Relaxed structures: Zn0.3125Cd0.6875Se/Hg0.1875Cd0.4375Mg0.375S0.9375Se0.0625 on InP(001)

Each layer is strained to the substrate's lattice, and an alloy is one quasirandom cell.

Bulk Hg0.1875Cd0.4375Mg0.375S0.9375Se0.0625, strained in its (001) plane (7 Cd, 3 Hg, 6 Mg, 15 S and 1 Se atoms), relaxed in r2SCAN+rVV10:
32
Lattice="8.3226 0 0 0 8.3226 0 0 0 11.348" pbc="T T T"
Hg 4.182 0.027 0.737
Hg 8.318 0.026 0.74
Cd 4.187 4.148 0.771
Cd 8.306 4.144 0.779
S 2.091 0.055 2.22
S 2.091 4.094 2.199
S 6.244 0.003 2.268
S 6.24 4.161 2.253
Mg 6.229 6.236 3.546
Mg 2.098 2.081 3.598
Mg 6.202 2.089 3.553
Cd 2.119 6.231 3.59
S 8.299 2.12 4.823
S 4.169 2.091 4.946
S 8.259 6.213 4.897
S 4.251 6.222 5.003
Mg 4.245 0.006 6.265
Hg 8.235 0.032 6.306
Mg 4.17 4.145 6.335
Cd 8.288 4.142 6.369
Se 2.147 0 7.724
S 2.131 4.161 7.704
S 6.152 0.059 7.802
S 6.169 4.09 7.779
Cd 2.096 2.14 9.246
Mg 6.241 2.081 9.191
Cd 2.083 6.182 9.24
Cd 6.232 6.231 9.168
S 4.242 2.113 10.607
S 8.26 2.112 10.587
S 4.174 6.221 10.67
S 8.302 6.218 10.652

A superlattice of the two layers (25 Cd, 5 Hg, 9 Mg, 23 S, 25 Se and 9 Zn atoms), relaxed in r2SCAN:
96
Lattice="8.3226 0 0 0 8.3226 0 0 0 35.2788" pbc="T T T"
Zn 4.195 0.03 0.655
Zn 8.28 0.029 0.679
Cd 4.213 4.135 0.653
Zn 8.279 4.131 0.671
Se 2.083 0.002 1.952
Se 1.98 4.165 2.037
Se 6.233 0.102 2.105
Se 6.348 4.058 2.198
Cd 2.075 2.056 3.601
Zn 6.266 2.054 3.626
Cd 2.066 6.274 3.598
Cd 6.254 6.269 3.659
Se 4.265 2.08 5.083
Se 8.231 2.066 5.107
Se 4.13 6.238 5.234
Se 0.029 6.236 5.258
Cd 0.021 0.042 6.789
Cd 4.134 0.05 6.784
Cd 0.023 4.099 6.801
Cd 4.138 4.106 6.793
Se 6.245 0.004 8.351
Se 6.241 4.157 8.38
Se 2.069 0.115 8.452
Se 2.082 4.033 8.482
Zn 2.058 2.056 9.966
Cd 6.274 2.066 9.975
Cd 2.058 6.249 9.957
Cd 6.276 6.257 9.96
Se 4.058 1.97 11.404
Se 0.112 2.084 11.502
Se 4.176 6.347 11.535
Se 8.318 6.238 11.63
Zn 0.019 0.037 12.919
Zn 4.172 0.039 12.922
Zn 0.016 4.124 12.929
Cd 4.173 4.115 12.933
Se 2.092 0.01 14.257
Se 6.258 0.125 14.296
Se 6.368 4.045 14.407
Se 1.977 4.162 14.374
Cd 6.281 6.281 15.838
Cd 2.059 2.045 15.929
Zn 6.28 2.052 15.851
Cd 2.054 6.288 15.913
Se 4.299 2.088 17.321
Se 8.196 2.067 17.398
Se 4.186 6.242 17.445
Se 8.308 6.253 17.526
Hg 4.203 0.047 19.031
Cd 4.193 4.126 19.012
Hg 8.293 0.043 19.127
Cd 8.298 4.121 19.075
S 2.115 0.067 20.544
S 2.107 4.08 20.483
S 6.213 0.011 20.639
S 6.22 4.155 20.555
Mg 2.118 2.091 21.923
Mg 6.209 2.109 21.905
Cd 2.125 6.221 21.898
Mg 6.214 6.219 21.881
S 8.315 2.124 23.158
S 8.259 6.209 23.218
S 4.173 2.101 23.295
S 4.243 6.22 23.347
Mg 4.246 0.013 24.61
Hg 8.237 0.027 24.647
Mg 4.181 4.146 24.689
Cd 8.295 4.147 24.715
Se 2.15 0.001 26.081
S 6.171 4.092 26.132
S 2.141 4.162 26.057
S 6.148 0.064 26.156
Cd 6.208 6.233 27.535
Cd 2.103 2.144 27.61
Mg 6.22 2.088 27.556
Cd 2.092 6.18 27.604
S 8.25 2.135 28.938
S 4.237 2.124 29.008
S 8.295 6.2 29.002
S 4.168 6.212 29.073
Hg 8.31 0.027 30.403
Hg 4.173 0.028 30.496
Cd 8.292 4.147 30.515
Cd 4.18 4.147 30.559
S 2.044 0.058 31.932
S 6.279 0.003 31.977
S 2.06 4.104 31.982
S 6.251 4.161 32.047
Mg 2.045 2.06 33.339
Mg 6.266 2.055 33.311
Mg 6.266 6.27 33.306
Cd 2.036 6.263 33.364
S 4.169 1.958 34.579
S 8.303 2.078 34.698
S 4.237 6.367 34.665
S 8.227 6.244 34.785
